Relaxed crystal structures

Ta4GeC3 (P63/mmc), relaxed in r2SCAN+rVV10:
{"group": "P6_3/mmc", "cell": {"a": 3.171, "c": 23.014}, "sites": [["Ta", "4f", "1/3", "2/3", 0.0574], ["Ta", "4e", 0, 0, 0.1624], ["Ge", "2c", "1/3", "2/3", 0.25], ["C", "2a", 0, 0, 0], ["C", "4f", "2/3", "1/3", 0.1117]]}

Hf4GeN3 (P63/mmc), relaxed in r2SCAN+rVV10:
{"group": "P6_3/mmc", "cell": {"a": 3.205, "c": 23.875}, "sites": [["Hf", "4f", "1/3", "2/3", 0.0563], ["Hf", "4e", 0, 0, 0.1617], ["Ge", "2c", "1/3", "2/3", 0.25], ["N", "2a", 0, 0, 0], ["N", "4f", "2/3", "1/3", 0.1077]]}

Ca3GeSe4 (R-3m), relaxed in r2SCAN+rVV10:
{"group": "R-3m", "cell": {"a": 4.133, "c": 40.557}, "sites": [["Ca", "3a", 0, 0, 0], ["Ca", "6c", 0, 0, 0.2486], ["Ge", "3b", 0, 0, 0.5], ["Se", "6c", 0, 0, 0.1274], ["Se", "6c", 0, 0, 0.3757]]}

Ca3GeSe4 (P4/mmm), relaxed in r2SCAN+rVV10:
{"group": "P4/mmm", "cell": {"a": 4.126, "c": 11.726}, "sites": [["Ca", "1a", 0, 0, 0], ["Ca", "2h", 0.5, 0.5, 0.253], ["Ge", "1b", 0, 0, 0.5], ["Se", "1c", 0.5, 0.5, 0], ["Se", "1d", 0.5, 0.5, 0.5], ["Se", "2g", 0, 0, 0.2548]]}

Cu3GeS4 (Pmn21), relaxed in r2SCAN+rVV10:
{"group": "Pmn2_1", "cell": {"a": 7.296, "b": 6.349, "c": 6.127}, "sites": [["Ge", "2a", 0, 0.8324, 0], ["Cu", "2a", 0, 0.16, 0.5046], ["Cu", "4b", 0.25, 0.331, 1.0051], ["S", "2a", 0, 0.8295, 0.3677], ["S", "2a", 0, 0.1643, 0.8719], ["S", "4b", 0.2502, 0.3347, 0.3735]]}

Mg3GeSe4 (P4/nmm), relaxed in r2SCAN+rVV10:
{"group": "P4/nmm", "origin": 2, "cell": {"a": 3.889, "c": 21.957}, "sites": [["Ge", "2c", 0.25, 0.25, 0.062], ["Se", "2c", 0.25, 0.25, 0.1907], ["Mg", "2c", 0.25, 0.25, 0.3147], ["Se", "2c", 0.25, 0.25, 0.4382], ["Mg", "2c", 0.25, 0.25, 0.5619], ["Se", "2c", 0.25, 0.25, 0.6856], ["Mg", "2c", 0.25, 0.25, 0.8092], ["Se", "2c", 0.25, 0.25, 0.935]]}

Cu3GeS4 (P-43m), relaxed in r2SCAN+rVV10:
{"group": "P-43m", "cell": {"a": 5.216}, "sites": [["Ge", "1a", 0, 0, 0], ["Cu", "3c", 0, 0.5, 0.5], ["S", "4e", 0.2499, 0.2499, 0.2499]]}

Cu3GeS4 (I-42m), relaxed in r2SCAN+rVV10:
{"group": "I-42m", "cell": {"a": 5.208, "c": 20.923}, "sites": [["Ge", "4e", 0, 0, 0.1244], ["Cu", "4e", 0, 0, 0.374], ["Cu", "4c", 0, 0.5, 0], ["Cu", "4d", 0, 0.5, 0.25], ["S", "8i", 0.2508, 0.2508, 0.0626], ["S", "8i", 0.2473, 0.2473, 0.8123]]}

Cu3GeS4 (P-43m), relaxed in r2SCAN+rVV10:
{"group": "P-43m", "cell": {"a": 5.435}, "sites": [["Ge", "1a", 0, 0, 0], ["Cu", "3d", 0.5, 0, 0], ["S", "4e", 0.2402, 0.2402, 0.2402]]}
